Relaxed structures: P4/nmm NdSF(001) on I-4 Cu2ZnSnS4(100)

4 cells of NdSF(001) on 1 of Cu2ZnSnS4(100), with [110] along [010]; the film is strained by −3.0% and −3.2% in the plane and +3.5% along its normal. The learned potential PET-MAD placed the film on the substrate, for up to three pairs of terminations. DFT then relaxed up to 6 Å on each side of the interface, with the rest of the substrate held and the rest of the film rigid, and the same atoms of each slab alone.

The interface (18 Cu, 24 F, 24 Nd, 60 S, 9 Sn and 9 Zn atoms), relaxed in r2SCAN+rVV10:
144
Lattice="5.3958 0 0 0 10.7689 0 0 0 60.48" pbc="T T F"
S 1.429 9.623 6.848
S 3.938 6.584 6.913
Sn 2.661 8.156 8.162
Zn 5.148 5.97 8.613
Cu 0.255 10.191 8.555
Cu 2.686 2.675 9.38
S 1.24 1.166 9.706
S 4.138 4.163 9.758
S 4.058 9.38 9.837
S 1.423 6.748 9.856
Cu 2.729 5.372 11.133
Cu 0.019 8.05 11.117
Zn 2.709 10.719 11.131
Sn 0.029 2.676 11.222
S 4.102 6.687 12.433
S 1.262 9.462 12.471
S 3.975 1.28 12.596
S 1.463 4.11 12.567
Cu 0 0 13.859
Cu 2.698 2.692 13.859
Zn 0 5.385 13.859
Sn 2.698 8.077 13.859
S 1.393 1.3 15.13
S 3.968 4.085 15.164
S 1.305 6.684 15.287
S 4.125 9.469 15.252
Zn 2.698 0 16.557
Sn 0 2.692 16.557
Cu 2.698 5.385 16.557
Cu 0 8.077 16.557
S 4.091 6.684 17.828
S 1.428 4.085 17.95
S 1.27 9.469 17.862
S 4.003 1.3 17.985
Cu 0 0 19.255
Cu 2.698 2.692 19.255
Zn 0 5.385 19.255
Sn 2.698 8.077 19.255
S 1.393 1.3 20.525
S 3.968 4.085 20.56
S 4.125 9.469 20.648
S 1.305 6.684 20.683
Zn 2.698 0 21.953
Sn 0 2.692 21.953
Cu 2.698 5.385 21.953
Cu 0 8.077 21.953
S 4.091 6.684 23.223
S 1.428 4.085 23.346
S 1.27 9.469 23.258
S 4.003 1.3 23.38
Cu 0 0 24.651
Cu 2.698 2.692 24.651
Zn 0 5.385 24.651
Sn 2.698 8.077 24.651
S 1.433 1.272 25.93
S 3.929 4.115 25.952
S 4.143 9.459 26.044
S 1.293 6.683 26.08
Sn 5.361 2.667 27.277
Cu 2.648 5.36 27.394
Cu 5.368 8.044 27.397
Zn 2.72 10.726 27.407
S 3.961 6.758 28.657
S 1.374 9.341 28.661
S 4.176 1.187 28.83
S 1.25 4.134 28.759
Cu 2.712 2.673 29.233
Zn 0.167 5.896 29.912
Cu 5.249 10.204 29.938
Sn 2.74 8.152 30.387
S 1.547 6.431 31.518
S 3.869 9.841 31.55
S 4.035 1.412 33.731
S 1.322 4.004 33.722
S 4.04 6.706 33.711
S 1.319 9.461 33.733
Nd 1.33 6.745 34.676
Nd 4.028 9.434 34.659
Nd 1.331 1.355 34.765
Nd 4.028 4.051 34.768
F 2.69 0.011 36.328
F 5.367 0.011 36.33
F 2.669 5.398 36.327
F 5.387 5.398 36.329
F 2.682 8.085 36.305
F 5.375 8.084 36.308
F 2.678 2.705 36.352
F 5.379 2.705 36.356
Nd 4.029 6.749 37.932
Nd 1.33 9.428 37.927
Nd 4.029 1.351 37.958
Nd 1.33 4.055 37.961
S 1.331 1.357 38.865
S 4.028 4.049 38.865
S 1.331 6.742 38.865
S 4.028 9.434 38.865
S 4.028 1.357 40.912
S 1.331 4.049 40.912
S 4.028 6.742 40.912
S 1.331 9.434 40.912
Nd 1.329 1.356 41.838
Nd 4.027 4.048 41.838
Nd 1.329 6.74 41.838
Nd 4.027 9.433 41.838
F 2.679 0.01 43.457
F 5.377 0.01 43.459
F 2.679 2.702 43.459
F 5.377 2.703 43.457
F 2.679 5.395 43.457
F 5.377 5.395 43.459
F 2.679 8.087 43.459
F 5.377 8.087 43.457
Nd 4.028 1.357 45.078
Nd 1.33 4.049 45.078
Nd 4.028 6.741 45.078
Nd 1.33 9.434 45.078
S 1.331 1.357 46.004
S 4.028 4.049 46.004
S 1.331 6.742 46.004
S 4.028 9.434 46.004
S 4.028 1.357 48.05
S 1.331 4.049 48.05
S 4.028 6.742 48.05
S 1.331 9.434 48.05
Nd 1.329 1.354 49.021
Nd 4.027 4.047 49.021
Nd 1.329 6.739 49.021
Nd 4.027 9.431 49.021
F 2.689 0.014 50.702
F 5.382 0.011 50.702
F 2.685 2.703 50.702
F 5.387 2.706 50.702
F 2.689 5.398 50.702
F 5.382 5.395 50.702
F 2.685 8.088 50.702
F 5.387 8.09 50.702
Nd 4.038 1.363 52.397
Nd 1.34 4.055 52.397
Nd 4.038 6.747 52.397
Nd 1.34 9.44 52.397
S 1.343 1.367 53.426
S 4.04 4.059 53.426
S 1.343 6.751 53.426
S 4.04 9.443 53.426

The strained slab of P4/nmm NdSF(001) alone (24 F, 24 Nd and 24 S atoms), relaxed in r2SCAN+rVV10:
72
Lattice="5.3958 0 0 0 10.7689 0 0 0 33.6" pbc="T T F"
S 4.032 1.355 7.044
S 1.335 4.047 7.044
S 4.032 6.739 7.044
S 1.335 9.431 7.044
Nd 1.334 1.355 8.049
Nd 4.032 4.047 8.049
Nd 1.334 6.739 8.049
Nd 4.032 9.431 8.049
F 2.684 0.008 9.666
F 5.38 0.01 9.666
F 2.682 2.702 9.666
F 5.382 2.7 9.666
F 2.684 5.393 9.666
F 5.38 5.394 9.666
F 2.682 8.086 9.666
F 5.382 8.085 9.666
Nd 4.031 1.356 11.28
Nd 1.333 4.048 11.28
Nd 4.031 6.74 11.28
Nd 1.333 9.432 11.28
S 1.333 1.356 12.207
S 4.031 4.048 12.207
S 1.333 6.74 12.207
S 4.031 9.433 12.207
S 4.031 1.356 14.254
S 1.333 4.048 14.254
S 4.031 6.74 14.254
S 1.333 9.433 14.254
Nd 1.332 1.355 15.18
Nd 4.03 4.047 15.18
Nd 1.332 6.739 15.18
Nd 4.03 9.432 15.18
F 2.681 0.009 16.8
F 5.38 0.009 16.801
F 2.682 2.701 16.801
F 5.379 2.702 16.8
F 2.681 5.394 16.8
F 5.38 5.394 16.801
F 2.682 8.086 16.801
F 5.379 8.086 16.8
Nd 4.03 1.356 18.421
Nd 1.332 4.048 18.421
Nd 4.03 6.74 18.421
Nd 1.332 9.432 18.421
S 1.333 1.356 19.346
S 4.031 4.048 19.346
S 1.333 6.74 19.346
S 4.031 9.433 19.346
S 4.031 1.356 21.392
S 1.333 4.048 21.392
S 4.031 6.74 21.392
S 1.333 9.433 21.392
Nd 1.331 1.353 22.363
Nd 4.029 4.046 22.363
Nd 1.331 6.738 22.363
Nd 4.029 9.43 22.363
F 2.691 0.013 24.044
F 5.385 0.01 24.044
F 2.687 2.702 24.044
F 5.389 2.705 24.044
F 2.691 5.397 24.044
F 5.385 5.394 24.044
F 2.687 8.086 24.044
F 5.389 8.089 24.044
Nd 4.041 1.362 25.739
Nd 1.343 4.054 25.739
Nd 4.041 6.746 25.739
Nd 1.343 9.439 25.739
S 1.345 1.365 26.768
S 4.043 4.058 26.768
S 1.345 6.75 26.768
S 4.043 9.442 26.768

The interface (18 Cu, 24 F, 24 Nd, 60 S, 9 Sn and 9 Zn atoms), relaxed in r2SCAN+rVV10:
144
Lattice="5.3958 0 0 0 10.7689 0 0 0 60.48" pbc="T T F"
S 1.843 4.797 7.199
S 3.369 6.274 7.303
Sn 2.123 8.341 8.414
Zn 5.387 5.524 8.589
Cu 2.264 3.329 8.789
Cu 0.347 10.395 9.179
S 1.499 1.409 9.722
S 4.068 4.079 9.875
S 4.008 9.297 9.887
S 1.252 6.74 10.098
Cu 2.706 5.37 11.192
Zn 2.773 10.751 11.185
Sn 0.036 2.68 11.277
Cu 5.345 8.118 11.34
S 4.066 6.667 12.544
S 1.294 9.521 12.555
S 4.011 1.289 12.67
S 1.458 4.083 12.653
Cu 0 0 13.95
Cu 2.698 2.692 13.95
Zn 0 5.385 13.95
Sn 2.698 8.077 13.95
S 1.393 1.3 15.22
S 3.968 4.085 15.255
S 4.125 9.469 15.343
S 1.305 6.684 15.377
Zn 2.698 0 16.648
Sn 0 2.692 16.648
Cu 2.698 5.385 16.648
Cu 0 8.077 16.648
S 4.091 6.684 17.918
S 1.428 4.085 18.04
S 1.27 9.469 17.953
S 4.003 1.3 18.075
Cu 0 0 19.346
Cu 2.698 2.692 19.346
Zn 0 5.385 19.346
Sn 2.698 8.077 19.346
S 1.393 1.3 20.616
S 3.968 4.085 20.651
S 4.125 9.469 20.738
S 1.305 6.684 20.773
Zn 2.698 0 22.043
Sn 0 2.692 22.043
Cu 2.698 5.385 22.043
Cu 0 8.077 22.043
S 4.091 6.684 23.314
S 1.27 9.469 23.349
S 1.428 4.085 23.436
S 4.003 1.3 23.471
Cu 0 0 24.741
Cu 2.698 2.692 24.741
Zn 0 5.385 24.741
Sn 2.698 8.077 24.741
S 1.389 1.284 26.022
S 3.927 4.101 26.05
S 4.107 9.516 26.141
S 1.32 6.688 26.158
Sn 5.336 2.662 27.393
Cu 0.076 8.172 27.391
Cu 2.712 5.448 27.502
Zn 2.605 10.72 27.496
S 4.172 6.803 28.624
S 1.331 4.079 28.76
S 1.433 9.296 28.867
S 3.9 1.366 28.963
Cu 5.186 10.493 29.576
Cu 3.036 3.198 29.879
Zn 0.069 5.555 30.045
Sn 3.369 8.438 30.374
S 3.581 4.734 31.31
S 2.033 6.282 31.285
S 4.133 1.477 33.333
S 1.473 9.569 33.312
S 1.35 4.098 33.489
S 4.242 6.963 33.476
Nd 1.441 1.475 34.404
Nd 4.114 4.174 34.354
Nd 1.486 6.872 34.354
Nd 4.166 9.593 34.403
F 0.11 0.144 35.993
F 2.802 0.144 35.997
F 0.07 2.811 36.019
F 2.798 2.823 35.998
F 0.102 5.536 36
F 2.804 5.533 35.981
F 0.14 8.248 36.007
F 2.81 8.24 35.991
Nd 4.149 1.497 37.623
Nd 1.447 4.186 37.592
Nd 4.16 6.879 37.594
Nd 1.459 9.566 37.622
S 1.455 1.494 38.534
S 4.153 4.186 38.534
S 1.455 6.878 38.534
S 4.153 9.57 38.534
S 4.153 1.494 40.58
S 1.455 4.186 40.58
S 4.153 6.878 40.58
S 1.455 9.57 40.58
Nd 1.454 1.492 41.506
Nd 4.152 4.185 41.506
Nd 1.454 6.877 41.506
Nd 4.152 9.569 41.506
F 0.106 0.147 43.127
F 2.803 0.147 43.126
F 0.105 2.839 43.126
F 2.804 2.839 43.127
F 0.106 5.531 43.127
F 2.803 5.532 43.126
F 0.105 8.224 43.126
F 2.804 8.223 43.127
Nd 4.152 1.493 44.747
Nd 1.454 4.186 44.747
Nd 4.152 6.878 44.747
Nd 1.454 9.57 44.747
S 1.455 1.494 45.672
S 4.153 4.186 45.672
S 1.455 6.878 45.672
S 4.153 9.57 45.672
S 4.153 1.494 47.718
S 1.455 4.186 47.718
S 4.153 6.878 47.718
S 1.455 9.57 47.718
Nd 1.453 1.491 48.69
Nd 4.151 4.183 48.69
Nd 1.453 6.876 48.69
Nd 4.151 9.568 48.69
F 0.111 0.147 50.37
F 2.814 0.15 50.371
F 0.116 2.842 50.371
F 2.809 2.84 50.37
F 0.111 5.532 50.37
F 2.814 5.535 50.371
F 0.116 8.227 50.371
F 2.809 8.224 50.37
Nd 4.163 1.5 52.065
Nd 1.465 4.192 52.065
Nd 4.163 6.884 52.065
Nd 1.465 9.576 52.065
S 1.467 1.503 53.094
S 4.165 4.195 53.094
S 1.467 6.888 53.094
S 4.165 9.58 53.094
